Relaxed structures from a DFT study of the aqueous equilibrium [Ru(NH3)3(H2O)3]²⁺ + NH3 ⇌ [Ru(NH3)4(H2O)2]²⁺ + H2O

They can include metastable forms and fragments. Learned potentials proposed many of the starting structures.

A dissolved species (15 H, 3 N, 3 O and 1 Ru atoms, charge +2, singlet), relaxed in B3LYP-D4 in a continuum of water:
22
pbc="F F F"
Ru -0.019 -0.157 0.037
N -0.221 0.849 -1.801
H -1.201 1.005 -2.058
H 0.219 1.775 -1.812
H 0.194 0.335 -2.585
N 2.034 0.308 0.089
H 2.241 1.277 -0.173
H 2.579 -0.277 -0.552
H 2.455 0.176 1.014
N -0.469 1.612 1.085
H -0.266 1.534 2.087
H -1.457 1.877 1.022
H 0.058 2.428 0.758
O 0.177 -1.278 1.914
O 0.469 -2.008 -1.043
O -2.147 -0.693 0.032
H -2.739 0.014 -0.274
H -0.67 -1.412 2.369
H 0.563 -2.776 -0.456
H -2.352 -1.452 -0.537
H 0.752 -0.862 2.577
H -0.2 -2.273 -1.694

A dissolved species (15 H, 3 N, 3 O and 1 Ru atoms, charge +2, singlet), relaxed in B3LYP-D4 in a continuum of water:
22
pbc="F F F"
Ru 0.063 0.075 0.081
N -0.023 -0.777 -1.842
H 0.034 -0.077 -2.589
H 0.745 -1.433 -2.016
H -0.885 -1.303 -2.021
N -1.918 0.761 -0.107
H -2.324 1.061 0.785
H -1.992 1.568 -0.734
H -2.563 0.058 -0.482
N -0.618 -1.723 0.938
H 0.093 -2.462 0.944
H -0.902 -1.602 1.916
H -1.431 -2.125 0.46
O 2.137 -0.595 0.334
O 0.158 0.952 2.093
O 0.757 1.959 -0.809
H 2.779 -0.054 -0.154
H 2.301 -1.504 0.034
H 1.003 0.783 2.542
H 0.061 1.918 2.105
H 1.575 1.871 -1.326
H 0.952 2.648 -0.153

A dissolved species (15 H, 3 N, 3 O and 1 Ru atoms, charge +2, singlet), relaxed in B3LYP-D4 in a continuum of water:
22
pbc="F F F"
Ru 0.084 -0.032 0.098
N 0.078 -1.471 -1.438
H 0.189 -2.423 -1.075
H 0.836 -1.341 -2.116
H -0.787 -1.48 -1.988
N -1.857 -0.607 0.675
H -2.276 0.056 1.335
H -1.882 -1.52 1.14
H -2.517 -0.676 -0.107
N -0.705 1.408 -1.219
H -1.466 1.052 -1.806
H 0 1.772 -1.869
H -1.087 2.228 -0.737
O 2.137 0.533 -0.433
O 0.077 1.446 1.726
O 0.925 -1.545 1.452
H 0.338 2.341 1.455
H 2.29 0.649 -1.385
H 0.628 -1.466 2.373
H 0.68 1.222 2.454
H 2.421 1.371 -0.033
H 1.894 -1.515 1.499

A dissolved species (15 H, 3 N, 3 O and 1 Ru atoms, charge +2, singlet), relaxed in B3LYP-D4 in a continuum of water:
22
pbc="F F F"
Ru -0.04 -0.006 -0.076
N -0.259 1.553 1.321
H -1.217 1.648 1.672
H 0.331 1.445 2.152
H -0.016 2.466 0.923
N 2.052 0.061 0.146
H 2.36 0.087 1.123
H 2.479 0.878 -0.301
H 2.511 -0.756 -0.269
N -0.182 -1.435 1.463
H 0.154 -2.362 1.184
H -1.148 -1.57 1.776
H 0.351 -1.187 2.303
O 0.214 -1.618 -1.548
O -2.224 -0.104 -0.305
O 0.085 1.503 -1.669
H -2.508 -0.606 -1.086
H -0.741 1.602 -2.171
H 0.093 -1.325 -2.466
H -2.653 0.762 -0.396
H -0.406 -2.357 -1.439
H 0.763 1.321 -2.339

A dissolved species with 12 outer waters (39 H, 3 N, 15 O and 1 Ru atoms, charge +2, singlet), relaxed in B3LYP-D4 in a continuum of water:
58
pbc="F F F"
Ru -0.034 -0.166 -0.602
N 1.218 -1.459 -1.7
H 1.76 -0.951 -2.404
H 1.905 -1.971 -1.133
H 0.696 -2.173 -2.216
N -1.563 -0.425 -2.034
H -1.874 -1.396 -2.123
H -2.402 0.116 -1.804
H -1.288 -0.13 -2.975
N -0.798 -1.821 0.463
H -0.941 -2.639 -0.135
H -0.182 -2.135 1.217
H -1.704 -1.632 0.902
O 1.517 0.195 0.921
O -1.375 1.244 0.453
O 0.824 1.519 -1.731
H 2.29 0.633 0.49
H 1.862 -0.594 1.412
H -0.964 1.529 1.303
H -1.44 2.057 -0.104
H 1.754 1.665 -1.44
H 0.308 2.339 -1.549
O -1.202 3.292 -1.329
H -1.267 4.244 -1.164
H -1.632 3.124 -2.21
O 0.037 -2.723 3.53
H -0.564 -1.934 3.62
H 0.126 -3.086 4.424
O 0.068 1.542 2.743
H 0.774 1.14 2.177
H 0.441 2.345 3.135
O -2.148 2.629 -3.778
H -2.923 2.048 -3.75
H -1.399 2.048 -4.059
O 4.7 -0.845 -1.329
H 4.625 -1.078 -2.267
H 4.249 -1.58 -0.845
O 0.065 1.07 -4.318
H 0.512 1.241 -3.456
H 0.656 1.425 -4.999
O 3.341 1.39 -0.681
H 3.961 2.088 -0.421
H 3.892 0.613 -0.971
O -1.552 -0.534 3.681
H -0.971 0.226 3.46
H -2.231 -0.531 2.964
O -3.33 -0.381 1.538
H -4.178 0.039 1.806
H -2.811 0.313 1.076
O -5.758 0.691 2.384
H -6.383 0.864 1.663
H -5.673 1.544 2.84
O 2.338 -1.933 2.378
H 2.978 -1.704 3.069
H 1.522 -2.254 2.852
O 3.357 -2.833 0.014
H 3.79 -3.695 0.098
H 3.023 -2.608 0.915

A dissolved species (16 H, 4 N, 2 O and 1 Ru atoms, charge +2, singlet), relaxed in B3LYP-D4 in a continuum of water:
23
pbc="F F F"
Ru 0.137 0 0.024
N 0.016 -1.376 -1.617
H 0.1 -2.357 -1.331
H -0.867 -1.315 -2.133
H 0.753 -1.228 -2.313
N -1.77 -0.601 0.691
H -2.294 0.147 1.155
H -1.719 -1.366 1.371
H -2.379 -0.94 -0.06
N 0.288 1.378 1.662
H 0.494 0.922 2.557
H 1.032 2.068 1.525
H -0.567 1.919 1.821
N -0.728 1.508 -1.17
H -1.34 2.139 -0.643
H -0.028 2.111 -1.614
H -1.303 1.142 -1.936
O 2.138 0.65 -0.632
O 1.106 -1.544 1.257
H 2.854 0.14 -0.221
H 0.876 -1.505 2.2
H 0.908 -2.457 0.992
H 2.292 0.565 -1.587

A dissolved species (16 H, 4 N, 2 O and 1 Ru atoms, charge +2, singlet), relaxed in B3LYP-D4 in a continuum of water:
23
pbc="F F F"
Ru -0.022 0.08 0.016
N 2.04 0.429 -0.466
H 2.573 0.825 0.314
H 2.167 1.081 -1.247
H 2.541 -0.424 -0.737
N 0.544 -1.471 1.323
H -0.159 -2.211 1.41
H 0.707 -1.129 2.276
H 1.41 -1.944 1.047
N -0.183 -1.283 -1.584
H -0.613 -0.86 -2.413
H -0.757 -2.102 -1.362
H 0.718 -1.655 -1.899
N -2.088 -0.246 0.496
H -2.322 -1.235 0.629
H -2.721 0.092 -0.236
H -2.385 0.225 1.356
O -0.657 1.694 -1.347
O 0.162 1.493 1.699
H 0.044 2.049 -1.917
H 0.696 2.278 1.497
H -1.015 2.468 -0.884
H -0.68 1.846 2.03

A dissolved species (16 H, 4 N, 2 O and 1 Ru atoms, charge +2, singlet), relaxed in B3LYP-D4 in a continuum of water:
23
pbc="F F F"
Ru 0.137 -0.001 0.024
N 0.017 -1.366 -1.627
H 0.174 -2.342 -1.358
H -0.895 -1.353 -2.095
H 0.706 -1.167 -2.359
N -1.771 -0.604 0.685
H -2.313 0.154 1.109
H -1.72 -1.34 1.397
H -2.363 -0.982 -0.062
N 0.289 1.366 1.672
H 0.449 0.903 2.572
H 1.062 2.028 1.559
H -0.55 1.939 1.805
N -0.725 1.518 -1.159
H -1.319 2.158 -0.622
H -0.023 2.111 -1.613
H -1.317 1.162 -1.915
O 2.139 0.653 -0.624
O 1.102 -1.55 1.254
H 2.855 0.14 -0.214
H 0.826 -1.539 2.185
H 0.945 -2.463 0.963
H 2.295 0.574 -1.579

A dissolved species with 12 outer waters (40 H, 4 N, 14 O and 1 Ru atoms, charge +2, singlet), relaxed in B3LYP-D4 in a continuum of water:
59
pbc="F F F"
Ru -0.721 0.727 0.039
N -1.258 0.009 -1.917
H -1.12 -1.002 -2.002
H -2.237 0.183 -2.157
H -0.707 0.427 -2.669
N -2.775 0.849 0.524
H -3.352 1.158 -0.265
H -2.973 1.505 1.285
H -3.166 -0.049 0.823
N -0.192 1.399 2.009
H -0.92 1.199 2.703
H 0.659 0.95 2.355
H -0.012 2.405 2.058
N -0.771 2.716 -0.686
H -1.72 3.092 -0.767
H -0.261 3.374 -0.084
H -0.36 2.797 -1.623
O 1.433 0.608 -0.426
O -0.593 -1.338 0.788
H 1.809 -0.179 0.033
H -1.36 -1.613 1.351
H -0.503 -1.992 0.049
H 1.654 0.515 -1.397
O -2.715 -1.832 2.381
H -2.705 -2.633 2.924
H -2.658 -1.08 3.018
O 1.98 0.455 -3.022
H 1.57 -0.389 -3.333
H 1.402 1.178 -3.354
O 2.461 -3.627 -0.248
H 2.501 -4.433 0.288
H 2.466 -2.885 0.401
O 0.004 -2.97 -1.3
H 0.854 -3.325 -0.942
H -0.591 -3.746 -1.426
O -1.697 -5.119 -1.654
H -2.573 -4.964 -1.266
H -1.876 -5.3 -2.59
O 2.091 -1.414 1.311
H 1.11 -1.419 1.394
H 2.44 -0.796 1.997
O 2.769 2.469 1.001
H 2.315 1.841 0.379
H 3.599 2.716 0.567
O 0.923 -1.998 -3.717
H 0.168 -1.938 -4.321
H 0.548 -2.365 -2.878
O -2.451 0.428 3.938
H -2.219 0.291 4.87
H -3.259 0.965 3.963
O 0.961 4.55 1.186
H 0.846 4.77 2.123
H 1.65 3.844 1.174
O 0.318 2.615 -3.64
H 0.778 3.365 -4.048
H -0.422 2.429 -4.239
O 3.152 0.524 2.951
H 2.66 0.77 3.75
H 3.045 1.288 2.335
